Relaxed surfaces of HoPdGa4 (Cmcm)

Miller indices refer to the conventional cell with roughly a = 4.2 Å, b = 15.7 Å, c = 6.6 Å. A slab's termination, or an adsorbate's site, needn't be the most stable one. Unless it was free, the lattice is the bulk crystal's, which may come from another functional.

A (112) slab (40 Ga, 10 Ho and 10 Pd atoms), relaxed in r2SCAN:
60
Lattice="7.9418 0 0 -2.2173 10.4793 0 0 0 27.0464" pbc="T T F"
Ga 5.904 0.057 7.791
Ga 4.661 4.776 7.928
Ga 7.096 2.68 8.114
Pd 4.701 2.253 8.17
Ho 4.983 7.731 8.322
Ga -0.598 5.493 8.45
Ga 2.018 6.4 8.409
Ga -0.163 8.337 8.443
Ga 0.485 0.205 8.451
Ga 3.026 0.567 8.704
Ho 1.869 3.372 8.85
Pd 2.199 8.858 8.907
Ga 4.821 3.413 10.323
Pd 3.493 5.615 10.385
Ho 6.08 0.636 10.802
Ga 5.875 5.999 10.819
Ga 3.626 8.144 10.819
Ga -0.528 3.607 10.93
Ga -1.682 8.87 10.913
Ga 0.925 9.649 11.004
Ga 0.92 1.197 11.055
Ho 0.673 6.631 11.335
Pd 3.284 1.723 11.43
Ga 2.087 4.01 11.705
Ga 3.65 6.445 12.807
Pd 2.367 8.759 12.92
Ho 5.066 3.799 13.302
Ga 4.675 0.84 13.362
Ga 4.741 9.208 13.377
Ga 7.387 1.563 13.523
Ga 6.279 6.803 13.523
Ga 2.158 2.286 13.685
Ga -0.125 4.397 13.669
Ho -0.451 9.807 13.744
Pd 2.249 4.846 14.127
Ga 0.966 7.16 14.239
Ga 2.528 9.595 15.341
Pd 3.549 1.403 15.616
Ho 3.943 6.975 15.711
Ga 5.913 1.93 15.992
Ga 3.691 3.957 16.043
Ga 6.297 4.735 16.134
Ga 5.144 9.999 16.116
Ho 0.753 2.49 16.244
Ga 0.99 5.461 16.227
Ga -1.259 7.607 16.228
Pd 1.122 7.991 16.662
Ga -0.205 10.193 16.723
Pd 2.417 4.747 18.14
Ho 2.746 10.233 18.196
Ga 3.807 2.559 18.342
Ga 6.348 2.921 18.595
Ga 4.779 5.268 18.604
Ga 2.598 7.205 18.638
Ga 5.214 8.112 18.597
Ho -0.367 5.875 18.724
Ga 7.679 0.447 18.933
Pd 2.132 0.873 18.877
Ga -0.045 8.83 19.119
Ga 0.929 3.069 19.255

A (100) slab (40 Ga, 10 Ho and 10 Pd atoms), relaxed in r2SCAN:
60
Lattice="6.6553 0 0 0 15.3192 0 0 0 23.7327" pbc="T T F"
Ga 0.369 4.98 7.479
Ga 2.958 4.98 7.479
Ga 3.697 10.339 7.479
Ga 6.286 10.339 7.479
Ga 4.991 1.005 7.609
Ga 1.664 14.314 7.609
Pd 4.991 3.479 7.701
Pd 1.664 11.84 7.701
Ho 1.664 1.994 7.761
Ga 0 7.66 7.847
Ga 3.328 7.66 7.847
Ho 4.991 13.325 7.761
Ga 0 0 9.67
Ga 3.328 0 9.67
Ga 3.678 2.69 9.746
Ga 6.305 2.69 9.746
Ho 4.991 5.72 9.726
Ga 1.664 6.662 9.722
Ga 4.991 8.658 9.722
Ho 1.664 9.599 9.726
Ga 0.35 12.629 9.746
Ga 2.978 12.629 9.746
Pd 1.664 4.214 9.832
Pd 4.991 11.105 9.832
Ga 4.991 0.956 11.866
Ho 1.664 1.867 11.866
Pd 4.991 3.407 11.866
Ga 0.324 4.989 11.866
Ga 3.004 4.989 11.866
Ga 0 7.66 11.866
Ga 3.328 7.66 11.866
Ga 3.651 10.331 11.866
Ga 6.332 10.331 11.866
Pd 1.664 11.913 11.866
Ho 4.991 13.452 11.866
Ga 1.664 14.364 11.866
Pd 1.664 4.214 13.9
Pd 4.991 11.105 13.9
Ga 3.678 2.69 13.986
Ga 6.305 2.69 13.986
Ho 4.991 5.72 14.007
Ga 1.664 6.662 14.011
Ga 4.991 8.658 14.011
Ho 1.664 9.599 14.007
Ga 0.35 12.629 13.986
Ga 2.978 12.629 13.986
Ga 0 0 14.062
Ga 3.328 0 14.062
Ga 0 7.66 15.886
Ga 3.328 7.66 15.886
Ho 1.664 1.994 15.971
Pd 4.991 3.479 16.032
Pd 1.664 11.84 16.032
Ho 4.991 13.325 15.971
Ga 4.991 1.005 16.124
Ga 1.664 14.314 16.124
Ga 0.369 4.98 16.254
Ga 2.958 4.98 16.254
Ga 3.697 10.339 16.254
Ga 6.286 10.339 16.254

A (010) slab (32 Ga, 8 Ho and 8 Pd atoms), relaxed in r2SCAN:
48
Lattice="6.6553 0 0 0 8.3927 0 0 0 30.6592" pbc="T T F"
Ga 0.197 0 7.87
Ga 3.131 0 7.87
Ga 4.991 1.758 8.454
Ga 4.991 6.634 8.454
Ho 1.664 2.047 9.574
Ho 1.664 6.345 9.574
Ga 3.642 4.196 10.185
Ga 6.341 4.196 10.185
Ga 3.665 0 10.499
Ga 6.318 0 10.499
Pd 4.991 2.163 11.002
Pd 4.991 6.229 11.002
Pd 1.664 4.196 11.932
Pd 1.664 0 12.055
Ga 0.322 2.115 12.571
Ga 3.006 2.115 12.571
Ga 0.322 6.278 12.571
Ga 3.006 6.278 12.571
Ho 4.991 0 13.406
Ho 4.991 4.196 13.422
Ga 1.664 4.196 14.377
Ga 1.664 0 14.451
Ga 0 2.116 15.33
Ga 3.328 2.116 15.33
Ga 0 6.277 15.33
Ga 3.328 6.277 15.33
Ga 4.991 0 16.208
Ga 4.991 4.196 16.282
Ho 1.664 4.196 17.238
Ho 1.664 0 17.253
Ga 3.65 2.115 18.088
Ga 6.333 2.115 18.088
Ga 3.65 6.278 18.088
Ga 6.333 6.278 18.088
Pd 4.991 0 18.604
Pd 4.991 4.196 18.727
Pd 1.664 2.163 19.657
Pd 1.664 6.229 19.657
Ga 0.338 0 20.161
Ga 2.99 0 20.161
Ga 0.314 4.196 20.474
Ga 3.014 4.196 20.474
Ho 4.991 2.047 21.085
Ho 4.991 6.345 21.085
Ga 1.664 1.758 22.205
Ga 1.664 6.634 22.205
Ga 3.525 0 22.79
Ga 6.458 0 22.79

A (150) slab (40 Ga, 10 Ho and 10 Pd atoms), relaxed in r2SCAN:
60
Lattice="6.6553 0 0 0 12.9896 0 0 0 27.1431" pbc="T T F"
Pd 4.991 5.742 7.982
Ga 4.991 1.073 8.077
Ga 3.663 3.593 8.291
Ga 6.32 3.593 8.291
Ga 0.384 6.97 8.635
Ga 2.944 6.97 8.635
Ho 4.991 9.058 8.559
Ga 1.664 9.43 8.631
Ga 3.43 11.738 8.559
Ga 6.553 11.738 8.559
Ho 1.664 1.4 8.9
Pd 1.664 4.779 9.288
Pd 4.991 2.388 10.357
Ga 3.646 0.301 10.841
Ga 6.337 0.301 10.841
Ho 4.991 5.703 10.768
Ga 4.991 10.727 10.761
Ga 0.067 8.433 11.043
Ga 3.261 8.433 11.043
Ga 0.352 3.528 11.244
Ga 2.976 3.528 11.244
Ho 1.664 11.109 11.336
Ga 1.664 6.153 11.358
Pd 1.664 1.42 11.966
Pd 4.991 12.154 12.758
Ga 4.991 7.335 13.151
Ga 3.677 9.99 13.318
Ga 6.306 9.99 13.318
Ho 4.991 2.363 13.354
Ga 0 5.084 13.572
Ga 3.328 5.084 13.572
Ga 0.349 0.178 13.825
Ga 2.978 0.178 13.825
Ho 1.664 7.805 13.79
Ga 1.664 2.832 13.992
Pd 1.664 11.003 14.385
Pd 4.991 8.747 15.177
Ga 4.991 4.014 15.785
Ho 4.991 12.049 15.807
Ga 3.68 6.64 15.899
Ga 6.303 6.64 15.899
Ga 3.394 1.735 16.1
Ga 6.589 1.735 16.1
Ga 0.318 9.867 16.302
Ga 3.009 9.867 16.302
Ho 1.664 4.464 16.375
Ga 1.664 12.43 16.382
Pd 1.664 7.779 16.786
Pd 4.991 5.388 17.855
Ho 4.991 8.768 18.243
Ga 4.991 0.737 18.513
Ga 3.712 3.197 18.508
Ga 6.271 3.197 18.508
Ho 1.664 1.11 18.585
Ga 0.102 11.419 18.584
Ga 3.225 11.419 18.584
Ga 0.335 6.574 18.852
Ga 2.993 6.574 18.852
Ga 1.664 9.094 19.066
Pd 1.664 4.426 19.161
